Relaxed point defects in ScRhTe (F-43m)

Each is one defect in a periodic cell, named by the atoms that it adds and removes. Nearby atoms may have rearranged, and its site needn't be the most stable one. Unless it was free, the lattice is the bulk crystal's, which may come from another functional.

One Rh vacancy (Rh15Sc16Te16, charge -1), loosely relaxed in r2SCAN:
47
Lattice="-6.276 6.276 -6.276 6.276 6.276 -6.276 -6.276 -6.276 -6.276" pbc="T T T"
Sc -6.269 3.146 -15.696
Rh -7.851 1.588 -14.125
Rh -4.692 4.701 -14.121
Te -3.127 0.005 -12.553
Te -6.288 3.137 -12.553
Sc -3.14 3.14 -12.558
Sc -6.269 6.276 -12.565
Te -9.442 0.042 -12.516
Te 0.03 3.1 -12.517
Te -3.13 6.275 -12.547
Rh -7.852 -1.567 -10.97
Rh -4.707 1.569 -10.99
Rh -1.561 4.703 -10.971
Rh -1.563 10.985 -11.008
Te 0.028 0.04 -9.457
Sc -9.495 0.082 -9.499
Te -9.442 3.102 -9.456
Sc 0.081 3.055 -9.503
Te -6.288 0.004 -9.42
Sc -3.141 0 -9.419
Sc -6.272 3.14 -9.418
Te -3.125 3.138 -9.42
Sc -3.144 6.277 -9.412
Te -0.007 6.285 -9.415
Te -3.131 9.419 -9.425
Rh -4.693 -1.563 -7.858
Rh -7.851 1.552 -7.855
Rh -1.562 1.587 -7.855
Rh -4.72 4.702 -7.858
Rh 1.555 4.713 -7.846
Sc -6.268 -0.007 -6.283
Te -3.13 0.009 -6.283
Te -6.282 3.132 -6.284
Sc -3.144 3.147 -6.282
Te -0.007 3.143 -6.273
Sc 3.131 3.14 -6.289
Sc 0.003 6.275 -6.283
Sc -6.195 -6.196 -6.202
Sc -3.218 -3.216 -6.201
Rh -1.575 -1.573 -4.731
Rh -4.706 1.569 -4.714
Rh 1.57 1.569 -4.714
Sc -3.144 -0.006 -3.144
Te -0.006 -0.001 -3.15
Te -3.132 3.133 -3.137
Sc 0.007 3.138 -3.137
Rh -1.563 1.55 -1.572

One Te vacancy (Rh16Sc16Te15, charge -2, atomic moments summing to 1.3 μB), relaxed in r2SCAN:
47
Lattice="-6.276 6.276 -6.276 6.276 6.276 -6.276 -6.276 -6.276 -6.276" pbc="T T T"
Rh -7.859 1.58 -14.121
Rh -4.71 4.713 -14.127
Te -6.277 3.125 -12.553
Sc -3.136 3.145 -12.559
Te -3.142 6.293 -12.57
Sc -6.292 0.013 -12.543
Te -3.14 0.011 -12.544
Sc -9.427 3.121 -12.43
Rh -7.859 -1.565 -10.977
Rh -4.696 1.579 -10.977
Rh -7.764 4.749 -11.03
Rh -1.566 4.709 -10.992
Te -6.276 0.001 -9.43
Sc -3.136 -0.003 -9.411
Te -0.007 -0.006 -9.42
Sc -9.426 0.126 -9.434
Sc -6.291 3.136 -9.417
Te -3.102 3.139 -9.417
Sc 0.134 3.138 -9.418
Sc 3.125 6.154 -9.401
Sc -3.135 6.278 -9.426
Te -0.005 6.282 -9.412
Sc -0.005 9.413 -9.418
Te 3.128 9.415 -9.416
Rh -4.697 4.694 -7.862
Rh -4.709 -1.572 -7.843
Rh -7.761 1.524 -7.806
Rh -1.566 1.564 -7.846
Rh 1.489 4.788 -7.769
Sc 3.127 3.155 -6.407
Te -6.282 -3.141 -6.284
Sc -6.282 0.001 -6.282
Te -3.142 -0.015 -6.262
Sc -0.008 -0.003 -6.278
Sc -3.135 3.13 -6.278
Te -0.005 3.144 -6.274
Te -6.275 3.151 -6.279
Te -3.139 6.266 -6.289
Rh -4.788 -4.789 -4.791
Rh -4.709 1.56 -4.71
Rh 1.566 1.57 -4.72
Rh 4.693 4.694 -4.719
Te 0 0 -3.128
Sc -0.004 3.138 -3.142
Te 3.128 3.14 -3.141
Rh -1.583 1.561 -1.586
Sc -0.016 -0.014 -0.018

One interstitial Te atom (Rh16Sc16Te17, charge -2), loosely relaxed in r2SCAN:
49
Lattice="-6.276 6.276 -6.276 6.276 6.276 -6.276 -6.276 -6.276 -6.276" pbc="T T T"
Te -6.137 6.13 -15.667
Rh -4.658 4.665 -14.129
Sc -3.097 3.152 -12.74
Te -3.116 6.27 -12.566
Sc -3.136 9.337 -12.583
Te -9.425 0.066 -12.493
Sc -9.355 3.132 -12.543
Te -6.21 3.091 -12.537
Sc -6.234 6.22 -12.542
Te -0.021 9.421 -12.54
Sc -0.208 0.162 -12.373
Rh -4.736 1.373 -11.166
Rh -1.418 4.823 -11.165
Rh -7.797 4.663 -10.997
Rh -10.92 1.626 -10.927
Rh -1.614 10.8 -10.923
Te -2.009 1.824 -10.658
Te -6.217 0.006 -9.46
Sc -3.112 -0.247 -9.397
Sc -9.35 0.003 -9.423
Te -9.34 3.128 -9.426
Sc 0.092 3.123 -9.444
Sc -6.145 3.157 -9.405
Te -0.004 6.26 -9.444
Sc -3.153 6.368 -9.402
Te -3.154 9.333 -9.403
Sc 0.011 9.35 -9.41
Te -3.397 3.703 -8.93
Rh -4.681 -1.596 -7.867
Rh -7.794 1.555 -7.894
Rh 1.534 4.631 -7.924
Rh -1.404 1.357 -7.759
Rh -1.539 7.839 -7.844
Rh -5.023 5.046 -7.523
Te 3.105 6.075 -6.478
Te -6.167 -3.11 -6.389
Sc -6.237 0.013 -6.326
Te -3.112 -0.013 -6.295
Te -0.016 3.102 -6.316
Sc -3.148 3.159 -6.256
Sc -0.011 6.217 -6.334
Rh -4.696 1.54 -4.733
Rh 1.562 1.562 -4.746
Rh -1.548 4.698 -4.731
Sc -3.135 -0.023 -3.216
Te -3.147 3.145 -3.221
Sc -0.003 3.144 -3.198
Te -0.037 0.032 -3.133
Rh -1.619 1.638 -1.717

One interstitial Te atom (Rh16Sc16Te17, charge -1, atomic moments summing to 0.8 μB), loosely relaxed in r2SCAN:
49
Lattice="-6.276 6.276 -6.276 6.276 6.276 -6.276 -6.276 -6.276 -6.276" pbc="T T T"
Te -6.189 6.19 -15.662
Rh -4.695 4.705 -14.163
Sc -3.131 3.209 -12.785
Te -6.227 3.098 -12.561
Te -3.124 6.282 -12.577
Sc -3.128 9.341 -12.595
Te -9.433 0.055 -12.498
Sc -0.152 0.1 -12.455
Sc -9.367 3.128 -12.544
Sc -6.246 6.233 -12.544
Te -0.01 9.407 -12.549
Rh -4.776 1.408 -11.146
Rh -1.456 4.818 -11.149
Rh 1.584 1.597 -10.956
Rh -7.784 4.656 -10.992
Rh -4.706 7.84 -11.012
Rh -1.589 10.863 -10.944
Te -2.164 1.815 -10.756
Te -6.225 -0.008 -9.455
Sc -9.368 0.01 -9.424
Te -9.35 3.112 -9.441
Sc -6.07 3.126 -9.426
Sc 0.032 3.111 -9.44
Te 0.004 6.27 -9.443
Sc -3.14 6.398 -9.422
Te -3.147 9.364 -9.416
Sc -0.004 9.374 -9.42
Sc -3.127 -0.221 -9.345
Te -2.994 3.739 -8.802
Rh -7.784 1.561 -7.897
Rh 1.509 4.604 -7.948
Rh -1.562 7.842 -7.853
Rh -4.691 -1.605 -7.85
Rh -1.458 1.408 -7.731
Rh -4.941 4.938 -7.614
Te 3.081 6.053 -6.498
Te -6.183 -3.108 -6.367
Sc -6.247 0.009 -6.32
Te -3.124 -0.025 -6.268
Te 0.006 3.11 -6.279
Sc -0.042 6.213 -6.34
Sc -3.141 3.13 -6.147
Rh -4.708 1.539 -4.709
Rh -1.561 4.701 -4.709
Sc -3.128 -0.044 -3.21
Te -3.147 3.136 -3.189
Sc -0.001 3.134 -3.179
Te -0.008 0.002 -3.146
Rh -1.587 1.609 -1.695

Sc in place of one Rh atom (Rh15Sc17Te16, charge +2, atomic moments summing to 1.4 μB), loosely relaxed in r2SCAN:
48
Lattice="-6.276 6.276 -6.276 6.276 6.276 -6.276 -6.276 -6.276 -6.276" pbc="T T T"
Te -6.294 6.243 -15.658
Sc -2.988 6.084 -15.502
Rh -4.682 4.661 -14.082
Sc -3.142 3.132 -12.551
Te -3.155 0.009 -12.549
Te -6.26 3.123 -12.539
Te -3.151 6.286 -12.525
Sc -10.97 1.565 -10.993
Rh -4.707 1.568 -10.989
Rh -1.598 4.738 -10.974
Rh -1.599 10.951 -11.002
Te -6.26 0.018 -9.433
Sc -3.141 0.006 -9.425
Sc -6.253 3.148 -9.409
Te -3.154 3.133 -9.424
Te -9.381 3.164 -9.393
Sc -3.134 6.273 -9.436
Te 0.006 6.29 -9.423
Sc -0.007 9.402 -9.417
Te 3.124 9.385 -9.425
Sc -0.14 3.267 -9.291
Rh -4.683 -1.525 -7.896
Rh -4.723 4.682 -7.874
Rh -1.542 7.874 -7.885
Rh -7.817 1.539 -7.816
Rh -1.598 1.583 -7.819
Rh 1.554 4.73 -7.826
Sc -2.992 -2.949 -6.471
Sc 6.132 6.146 -6.413
Te -6.295 -3.1 -6.315
Sc -6.281 0.011 -6.282
Te -3.151 0.03 -6.271
Sc -0.006 -0.001 -6.269
Te -6.271 3.126 -6.273
Sc -3.134 3.12 -6.285
Te 0.005 3.134 -6.267
Sc 3.143 3.142 -6.264
Te -3.1 6.247 -6.31
Sc 0.022 6.268 -6.29
Rh -1.54 -1.536 -4.741
Rh -4.714 1.567 -4.713
Rh 1.562 1.569 -4.713
Rh -1.542 4.672 -4.682
Te 0.006 0.007 -3.155
Sc -0.007 3.14 -3.154
Te 3.125 3.131 -3.171
Sc -3.133 0.017 -3.139
Rh -1.599 1.556 -1.607

Sc in place of one Rh atom (Rh15Sc17Te16, charge -2, atomic moments summing to 1.5 μB), loosely relaxed in r2SCAN:
48
Lattice="-6.276 6.276 -6.276 6.276 6.276 -6.276 -6.276 -6.276 -6.276" pbc="T T T"
Sc -3.124 6.235 -15.654
Te -6.294 6.25 -15.654
Rh -4.722 4.652 -14.071
Sc -3.136 3.135 -12.552
Te -3.142 6.278 -12.555
Te -3.133 0.01 -12.547
Te -6.29 3.125 -12.54
Sc -6.277 6.271 -12.544
Sc 1.522 1.543 -11.017
Rh -4.706 1.57 -10.987
Rh -1.6 4.742 -10.99
Rh -4.697 7.846 -10.989
Rh -1.596 10.953 -10.99
Te -9.415 -3.137 -9.414
Te -6.29 0.017 -9.432
Sc -3.135 0.005 -9.422
Sc -6.284 3.14 -9.417
Te -3.129 3.134 -9.423
Te 3.133 3.14 -9.417
Sc 0.012 3.153 -9.402
Te -6.266 6.285 -9.417
Sc -3.135 6.274 -9.422
Te 0.013 6.275 -9.425
Sc 0.002 9.406 -9.415
Rh -4.722 -1.514 -7.906
Rh -4.703 4.667 -7.888
Rh -1.531 7.832 -7.893
Rh -7.815 1.583 -7.815
Rh -1.6 1.566 -7.814
Rh 1.58 4.744 -7.812
Te -6.295 -3.094 -6.31
Sc -3.123 -3.097 -6.324
Sc -6.277 0.013 -6.287
Te -3.142 0 -6.277
Te -6.266 3.137 -6.27
Sc -3.135 3.134 -6.283
Te 0.012 3.131 -6.28
Sc 3.142 3.143 -6.283
Sc -6.258 6.27 -6.284
Te -3.114 6.257 -6.301
Sc -0.001 6.276 -6.281
Rh -1.539 -1.534 -4.697
Rh -4.697 1.568 -4.71
Rh -1.532 4.665 -4.723
Sc 0.002 3.143 -3.152
Sc -3.133 -0.002 -3.137
Te 3.137 3.142 -3.141
Rh -1.595 1.568 -1.604

Sc in place of one Rh atom (Rh15Sc17Te16, charge -4), loosely relaxed in r2SCAN:
48
Lattice="-6.276 6.276 -6.276 6.276 6.276 -6.276 -6.276 -6.276 -6.276" pbc="T T T"
Sc -6.279 3.148 -15.694
Sc -3.11 6.23 -15.643
Rh -4.72 4.653 -14.072
Sc -3.121 3.139 -12.559
Te -3.149 6.283 -12.554
Sc -3.132 9.417 -12.569
Te -9.421 0.011 -12.546
Te -3.127 0.015 -12.542
Te -6.285 3.125 -12.542
Sc -10.982 1.565 -10.992
Rh -4.706 1.568 -10.99
Rh -1.608 4.755 -10.998
Rh -4.706 7.844 -10.988
Rh -1.609 10.934 -10.981
Sc -6.279 -3.136 -9.409
Te -6.284 0.016 -9.431
Sc -3.121 -0.002 -9.418
Te 0.01 0.013 -9.427
Sc -6.291 3.14 -9.418
Te -3.126 3.126 -9.431
Sc -0.027 3.187 -9.366
Te -6.263 6.283 -9.417
Sc -3.132 6.273 -9.41
Te 0.015 6.276 -9.424
Te 3.126 9.416 -9.423
Rh -4.72 -1.516 -7.904
Rh -4.694 4.653 -7.904
Rh -1.526 7.837 -7.901
Rh -7.804 1.578 -7.802
Rh -1.61 1.559 -7.801
Rh 1.586 4.759 -7.798
Te -6.264 -3.149 -6.266
Sc -3.11 -3.088 -6.33
Sc -6.279 -0.01 -6.284
Te -3.149 0.001 -6.274
Sc -0.004 -0.003 -6.292
Te -6.263 3.139 -6.273
Sc -3.133 3.147 -6.284
Te 0.013 3.134 -6.28
Sc -6.299 6.232 -6.327
Sc -0.013 6.275 -6.283
Rh -1.528 -1.522 -4.704
Rh -4.706 1.569 -4.713
Rh -1.526 4.657 -4.72
Te -3.153 -3.152 -3.156
Sc -3.132 -0.012 -3.141
Te 3.128 3.134 -3.141
Rh -1.609 1.576 -1.624

Sc in place of one Rh atom (Rh15Sc17Te16, charge -1, atomic moments summing to 0.8 μB), loosely relaxed in r2SCAN:
48
Lattice="-6.276 6.276 -6.276 6.276 6.276 -6.276 -6.276 -6.276 -6.276" pbc="T T T"
Sc -6.282 3.14 -15.689
Te -6.285 6.263 -15.677
Sc -3.056 6.178 -15.575
Rh -4.704 4.661 -14.072
Rh -1.534 7.844 -14.077
Sc -3.138 3.138 -12.557
Te -3.149 0.01 -12.547
Te -6.278 3.125 -12.54
Te -3.147 6.283 -12.539
Sc -10.956 1.556 -10.999
Rh -4.709 1.566 -10.99
Rh -1.602 4.741 -10.986
Rh -4.706 7.844 -10.987
Sc -6.282 -3.132 -9.417
Te -6.276 0.015 -9.431
Sc -3.139 0 -9.418
Sc -6.278 3.144 -9.412
Te -3.14 3.126 -9.431
Sc -0.072 3.212 -9.352
Sc -3.133 6.272 -9.429
Te 0.013 6.283 -9.428
Rh -4.703 -1.518 -7.894
Rh -4.708 4.662 -7.897
Rh 4.663 7.843 -7.888
Rh -1.53 7.85 -7.896
Rh -1.603 1.57 -7.817
Rh 1.57 4.74 -7.817
Sc -3.064 -3.021 -6.377
Sc 6.173 6.202 -6.361
Te -6.284 -3.123 -6.292
Sc -6.278 0.004 -6.284
Te -3.145 0.017 -6.273
Sc -0.002 -0.003 -6.276
Te -6.264 3.139 -6.27
Sc -3.132 3.128 -6.287
Te 0.013 3.128 -6.275
Sc 3.141 3.141 -6.274
Te -3.092 6.23 -6.326
Sc 0.007 6.269 -6.288
Rh -1.536 -1.522 -4.712
Rh -4.705 1.571 -4.713
Rh -1.527 4.661 -4.708
Rh 4.662 4.671 -4.713
Te -3.118 -3.116 -3.119
Sc -3.136 0.006 -3.141
Te 0.01 0.01 -3.145
Te -3.149 3.134 -3.149
Te 3.127 3.133 -3.148

Sc in place of one Rh atom (Rh15Sc17Te16, charge -3, atomic moments summing to 0.7 μB), loosely relaxed in r2SCAN:
48
Lattice="-6.276 6.276 -6.276 6.276 6.276 -6.276 -6.276 -6.276 -6.276" pbc="T T T"
Sc -3.107 6.219 -15.635
Rh -4.734 4.649 -14.068
Sc -3.128 3.14 -12.559
Te -3.146 6.282 -12.558
Te -3.131 0.017 -12.542
Te -6.291 3.124 -12.539
Sc -10.946 1.536 -10.959
Rh -4.709 1.568 -10.991
Rh -1.603 4.743 -11.002
Rh -4.706 7.845 -10.99
Sc -6.279 -3.131 -9.418
Te -6.289 0.013 -9.429
Sc -3.133 -0.001 -9.419
Te -0.009 -0.003 -9.412
Sc -6.287 3.141 -9.421
Te -3.13 3.126 -9.434
Sc -0.016 3.168 -9.39
Te 3.144 3.171 -9.403
Sc -3.133 6.271 -9.427
Te 0.014 6.276 -9.428
Sc -0.002 9.419 -9.418
Te 3.129 9.419 -9.421
Rh -4.72 -1.519 -7.9
Rh -4.696 4.653 -7.908
Rh -1.528 7.839 -7.901
Rh -7.803 1.591 -7.802
Rh -1.609 1.558 -7.812
Rh 1.583 4.762 -7.799
Te -6.263 -3.138 -6.278
Sc -3.134 -3.109 -6.307
Sc -6.278 -0.002 -6.288
Te -3.15 0.004 -6.273
Sc -0.002 0 -6.286
Te -6.264 3.144 -6.271
Sc -3.138 3.136 -6.288
Te 0.014 3.131 -6.284
Sc 3.139 3.144 -6.28
Sc -6.293 6.248 -6.311
Te -3.127 6.258 -6.316
Sc -0.009 6.278 -6.284
Rh -1.53 -1.52 -4.706
Rh -4.706 1.571 -4.713
Rh -1.527 4.657 -4.733
Rh 4.667 4.668 -4.702
Sc -3.133 0.006 -3.138
Te 0.012 0.012 -3.141
Te 3.127 3.133 -3.142
Rh -1.604 1.581 -1.612

Sc in place of one Te atom (Rh16Sc17Te15, charge +1, atomic moments summing to 1.3 μB), loosely relaxed in r2SCAN:
48
Lattice="-6.276 6.276 -6.276 6.276 6.276 -6.276 -6.276 -6.276 -6.276" pbc="T T T"
Sc -6.256 6.289 -18.799
Rh -7.829 4.72 -17.24
Te -3.135 3.131 -15.682
Sc -3.134 6.201 -15.675
Rh -1.622 7.873 -14.151
Rh -1.553 1.573 -14.092
Rh -4.725 4.683 -14.104
Sc -9.41 3.138 -12.612
Sc -0.025 6.285 -12.562
Te -0.012 9.419 -12.551
Te -9.398 0.013 -12.526
Te -6.291 3.117 -12.536
Sc -3.149 3.127 -12.543
Te 0.006 3.161 -12.53
Sc -6.299 6.251 -12.528
Te -3.162 6.274 -12.547
Sc -3.133 9.399 -12.478
Rh -4.704 1.539 -10.996
Rh -1.602 4.712 -10.991
Rh 1.549 7.851 -10.987
Rh 1.589 1.61 -10.926
Te -6.289 0.001 -9.418
Sc -3.15 -0.008 -9.408
Te 0.005 0.007 -9.375
Sc -6.251 3.131 -9.406
Te -3.174 3.131 -9.406
Sc -0.144 3.128 -9.406
Sc 3.11 3.127 -9.408
Sc -3.149 6.266 -9.404
Te 0.007 6.255 -9.438
Te -3.135 9.408 -9.407
Sc -0.004 9.405 -9.405
Rh -4.727 -1.568 -7.854
Rh 1.588 4.647 -7.89
Rh -1.553 7.813 -7.852
Rh -1.603 1.545 -7.823
Rh -4.703 4.719 -7.817
Te -3.165 -0.012 -6.262
Sc -3.149 3.132 -6.268
Te 0.007 3.099 -6.281
Sc 0.023 6.245 -6.291
Te 3.151 6.25 -6.288
Rh -1.622 -1.614 -4.664
Rh 1.551 1.55 -4.686
Rh -1.553 4.685 -4.722
Te -0.012 -0.014 -3.119
Sc -3.132 0.06 -3.138
Sc -0.005 3.13 -3.131

Sc in place of one Te atom (Rh16Sc17Te15, charge -2, atomic moments summing to 0.7 μB), loosely relaxed in r2SCAN:
48
Lattice="-6.276 6.276 -6.276 6.276 6.276 -6.276 -6.276 -6.276 -6.276" pbc="T T T"
Rh -7.831 4.716 -17.254
Rh -4.722 4.7 -14.116
Te -9.417 0.003 -12.553
Te -6.276 3.131 -12.553
Sc -3.135 3.137 -12.558
Sc -6.271 6.28 -12.567
Te -3.137 6.286 -12.565
Sc -6.289 0.008 -12.543
Sc 0.004 6.268 -12.546
Rh -4.69 1.555 -10.997
Rh -7.846 4.674 -10.976
Rh -1.579 4.722 -11.002
Sc -9.422 0.03 -9.423
Te -6.285 0.009 -9.416
Sc -3.135 -0.006 -9.418
Te 0.006 0.007 -9.429
Sc -9.414 3.136 -9.419
Sc -6.228 3.137 -9.418
Te -3.121 3.138 -9.415
Sc 0.007 3.137 -9.416
Sc 3.13 6.245 -9.412
Te -6.283 6.266 -9.418
Sc -3.134 6.279 -9.419
Te 0.008 6.268 -9.403
Sc 0 9.412 -9.419
Te 3.132 9.414 -9.416
Rh -4.729 -1.553 -7.862
Rh -7.846 1.598 -7.862
Rh 1.578 4.685 -7.85
Rh -1.555 7.832 -7.861
Rh -1.579 1.549 -7.834
Rh -4.69 4.718 -7.84
Te -6.279 -3.143 -6.281
Sc -3.146 -3.145 -6.302
Te -3.137 -0.011 -6.27
Te -6.274 3.144 -6.279
Sc -3.134 3.135 -6.279
Te -0.002 3.143 -6.277
Sc 3.13 3.142 -6.261
Te 3.134 6.273 -6.281
Rh -4.697 -4.688 -4.71
Rh 1.548 1.549 -4.701
Rh -4.721 1.57 -4.722
Rh -1.563 4.7 -4.715
Sc -0.005 3.137 -3.143
Te 3.132 3.138 -3.141
Rh -1.562 1.57 -1.57
Sc -0.013 -0.01 -0.017

Rh in place of one Sc atom (Rh17Sc15Te16, charge -2, atomic moments summing to 1.8 μB), relaxed in r2SCAN:
48
Lattice="-6.276 6.276 -6.276 6.276 6.276 -6.276 -6.276 -6.276 -6.276" pbc="T T T"
Te -6.268 6.282 -15.762
Sc -6.301 3.146 -15.676
Rh -1.655 1.681 -14.202
Rh -4.718 4.711 -14.123
Sc -6.311 0.001 -12.551
Te -6.275 3.133 -12.551
Sc -3.131 3.152 -12.573
Sc -6.271 6.279 -12.587
Te -3.14 6.276 -12.552
Te -9.48 0.007 -12.544
Te -3.159 0.01 -12.543
Sc -9.42 3.129 -12.53
Rh -4.724 1.586 -10.965
Rh -1.562 4.708 -10.995
Rh -4.692 7.858 -10.998
Rh -1.655 -1.65 -10.877
Rh -10.886 1.665 -10.887
Te -3.164 -3.165 -9.381
Te -9.44 -3.104 -9.442
Sc -6.3 -3.123 -9.405
Sc -9.419 0.023 -9.422
Te -6.276 0 -9.417
Sc -3.132 -0.021 -9.399
Te -3.106 3.113 -9.44
Sc 0.022 3.13 -9.422
Sc -6.299 3.172 -9.379
Sc -3.124 6.254 -9.406
Te 0.002 6.277 -9.416
Sc 3.173 6.26 -9.377
Rh -4.604 4.623 -7.929
Rh -4.718 -1.57 -7.841
Rh -7.834 1.536 -7.833
Rh -1.561 1.555 -7.845
Rh 1.534 4.717 -7.835
Rh -1.567 7.831 -7.843
Rh 5.49 5.502 -7.058
Te -6.269 -3.208 -6.269
Sc -6.271 -0.034 -6.273
Te -3.141 0.001 -6.276
Te -6.268 3.124 -6.267
Sc -3.125 3.147 -6.3
Te 0.002 3.134 -6.275
Sc 3.171 3.172 -6.292
Rh -1.558 -1.558 -4.741
Rh -4.692 1.555 -4.694
Rh -1.567 4.709 -4.72
Te 0.007 0.011 -3.157
Te -3.116 -3.116 -3.115

Rh in place of one Te atom (Rh17Sc16Te15, charge -4, atomic moments summing to 0.7 μB), loosely relaxed in r2SCAN:
48
Lattice="-6.276 6.276 -6.276 6.276 6.276 -6.276 -6.276 -6.276 -6.276" pbc="T T T"
Te -3.147 3.131 -15.682
Rh -7.875 1.573 -14.087
Rh -4.705 4.725 -14.126
Te -6.26 3.141 -12.561
Sc -3.149 3.131 -12.555
Te -0.024 3.111 -12.558
Te -3.123 6.281 -12.557
Te -9.456 -0.006 -12.54
Sc -6.342 0.037 -12.501
Te -3.183 -0.006 -12.545
Sc 0.038 6.218 -12.5
Te 0.017 9.396 -12.524
Sc -9.401 3.11 -12.231
Rh -7.691 4.794 -11.059
Rh -7.869 -1.557 -10.968
Rh 1.407 1.478 -11.046
Rh -4.71 1.571 -10.965
Rh -1.59 4.698 -10.978
Rh 1.57 7.806 -10.966
Te -6.251 -0.035 -9.4
Sc -3.147 -0.022 -9.404
Te -0.033 -0.032 -9.422
Sc -9.403 0.288 -9.422
Sc -6.453 3.132 -9.405
Te -3.142 3.132 -9.405
Sc 0.143 3.129 -9.403
Rh 3.105 3.13 -9.408
Sc 3.15 5.973 -9.382
Te -6.253 6.296 -9.413
Sc -3.149 6.279 -9.408
Te -0.032 6.293 -9.389
Sc -0.014 9.404 -9.406
Rh -4.701 -1.594 -7.803
Rh -7.685 1.461 -7.753
Rh -1.59 1.559 -7.837
Rh -4.71 4.687 -7.847
Rh 1.402 4.79 -7.762
Rh 4.682 7.812 -7.847
Sc 3.148 3.149 -6.601
Te -3.123 -0.018 -6.253
Sc 0.038 0.038 -6.314
Sc -3.148 3.127 -6.257
Te -0.023 3.15 -6.253
Sc 6.211 6.223 -6.31
Rh 1.574 1.575 -4.739
Rh 4.678 4.683 -4.734
Sc -0.007 3.128 -3.131
Te 3.128 3.131 -3.133

Te in place of one Sc atom (Rh16Sc15Te17, charge -1), loosely relaxed in r2SCAN:
48
Lattice="-6.276 6.276 -6.276 6.276 6.276 -6.276 -6.276 -6.276 -6.276" pbc="T T T"
Rh -4.702 4.679 -14.128
Te -6.3 3.145 -12.556
Sc -3.155 3.146 -12.556
Te -0.013 3.138 -12.558
Sc -6.274 6.276 -12.632
Te -3.135 6.274 -12.574
Sc -6.356 0.007 -12.546
Te -3.376 0.053 -12.499
Te 0.053 9.182 -12.488
Rh -7.85 4.701 -11.003
Rh -1.598 4.707 -10.982
Rh -1.627 10.914 -10.956
Rh -4.783 1.616 -10.937
Rh 1.641 1.659 -10.893
Sc -9.439 0.008 -9.438
Te -6.3 -0.003 -9.408
Sc -3.155 -0.004 -9.406
Te -0.013 -0.006 -9.414
Te -9.403 3.146 -9.406
Te -3.139 3.125 -9.427
Sc 0.001 3.116 -9.436
Sc -6.309 3.169 -9.383
Sc 3.163 6.235 -9.383
Sc -3.126 6.274 -9.432
Te -0.008 6.254 -9.409
Sc -0.004 9.396 -9.403
Te 3.125 9.412 -9.425
Rh -4.702 -1.575 -7.873
Rh -7.85 1.549 -7.852
Rh -4.67 4.641 -7.911
Rh 1.552 4.701 -7.851
Rh -1.572 7.849 -7.872
Rh -1.598 1.57 -7.846
Te -6.649 5.884 -6.668
Sc -3.163 -3.162 -6.268
Sc -6.274 -0.08 -6.277
Te -3.135 -0.022 -6.278
Sc -3.126 3.121 -6.278
Te -0.007 3.143 -6.299
Sc 3.164 3.169 -6.317
Te -3.132 6.272 -6.281
Rh 1.616 1.617 -4.79
Rh -4.66 1.487 -4.66
Rh -1.572 4.681 -4.704
Te 0.053 0.065 -3.371
Sc -0.003 3.149 -3.157
Te 3.125 3.127 -3.141
Rh -1.627 1.597 -1.638

Te in place of one Sc atom (Rh16Sc15Te17, charge -3), loosely relaxed in r2SCAN:
48
Lattice="-6.276 6.276 -6.276 6.276 6.276 -6.276 -6.276 -6.276 -6.276" pbc="T T T"
Te -6.292 6.248 -15.751
Sc -3.139 6.25 -15.667
Te -3.149 9.389 -15.688
Rh -4.702 4.684 -14.123
Rh -1.588 7.84 -14.137
Sc -6.291 6.246 -12.692
Sc -9.496 3.047 -12.602
Te -6.273 3.096 -12.572
Te -3.15 6.274 -12.551
Sc -3.126 3.109 -12.548
Sc -0.016 6.406 -12.522
Sc -3.135 9.406 -12.533
Te -0.024 9.46 -12.52
Te -9.134 -0.103 -12.425
Te 0.032 3.552 -12.313
Rh -7.984 4.56 -11.116
Rh -4.678 7.864 -11.052
Rh 1.567 7.835 -10.968
Rh -7.743 -1.685 -10.862
Rh -10.938 1.582 -10.94
Rh -4.722 1.572 -10.946
Rh -1.674 10.866 -10.87
Rh -1.704 4.835 -10.84
Te -6.277 6.065 -9.826
Te -6.265 -0.029 -9.381
Sc -3.133 -0.026 -9.418
Sc -6.274 3.105 -9.415
Te -3.145 3.127 -9.399
Sc -0.007 3.139 -9.374
Te -0.005 6.293 -9.37
Sc 3.123 6.252 -9.405
Sc -0.034 9.406 -9.412
Te 3.113 9.408 -9.416
Sc -3.239 6.304 -9.317
Rh -4.673 -1.515 -7.869
Rh -1.584 1.576 -7.851
Rh -4.645 4.601 -7.856
Rh 1.547 4.655 -7.856
Rh 4.418 7.84 -7.884
Rh -1.556 7.823 -7.827
Te -3.153 0.002 -6.283
Sc -3.141 3.115 -6.253
Te 0.004 3.109 -6.243
Sc 0.075 6.226 -6.225
Te 3.106 6.217 -6.228
Te 3.092 3.102 -3.109
Sc 0.011 2.933 -2.936
Te 0.463 0.66 -0.696

Te in place of one Sc atom (Rh16Sc15Te17, charge -5), loosely relaxed in r2SCAN:
48
Lattice="-6.276 6.276 -6.276 6.276 6.276 -6.276 -6.276 -6.276 -6.276" pbc="T T T"
Te -3.12 3.118 -15.625
Rh -4.716 4.719 -14.199
Rh -1.76 1.747 -13.918
Sc -6.295 6.233 -12.773
Sc -9.604 2.898 -12.605
Te -6.3 3.099 -12.593
Te -3.153 6.304 -12.618
Sc -3.102 9.43 -12.558
Te -3.119 0.007 -12.467
Sc -3.239 3.223 -12.479
Sc -0.039 6.38 -12.535
Te -0.007 9.392 -12.469
Te -0.164 3.489 -12.392
Rh -8.073 4.461 -11.21
Rh -4.617 7.891 -11.106
Rh -4.742 1.625 -10.917
Rh 1.632 7.783 -10.913
Rh 1.392 1.743 -10.837
Rh -1.745 4.877 -10.833
Sc -9.458 0.026 -9.592
Te -0.085 -0.018 -9.5
Te -6.285 -0.001 -9.387
Sc -3.18 -0.036 -9.397
Te -3.16 3.138 -9.357
Te 3.086 3.128 -9.436
Sc -6.263 3.261 -9.372
Te 0.014 6.288 -9.384
Te -3.184 9.364 -9.383
Sc -0.015 9.4 -9.425
Sc -0.073 3.202 -9.342
Sc -3.343 6.286 -9.247
Rh -4.742 -1.555 -7.862
Rh -7.864 1.598 -7.909
Rh -1.505 7.858 -7.892
Rh -1.603 1.541 -7.837
Rh 1.605 4.717 -7.835
Rh -4.53 4.478 -7.651
Te -5.622 6.863 -6.985
Te -3.199 -0.066 -6.298
Te 0.053 3.092 -6.281
Te -2.63 6.004 -6.264
Sc -3.055 3.007 -6.165
Sc 0.151 6.226 -6.231
Rh 4.58 4.587 -4.595
Rh -1.365 4.469 -4.519
Te -0.124 -0.119 -3.76
Sc -3.007 0.014 -3.08
Sc 0.033 2.895 -2.958
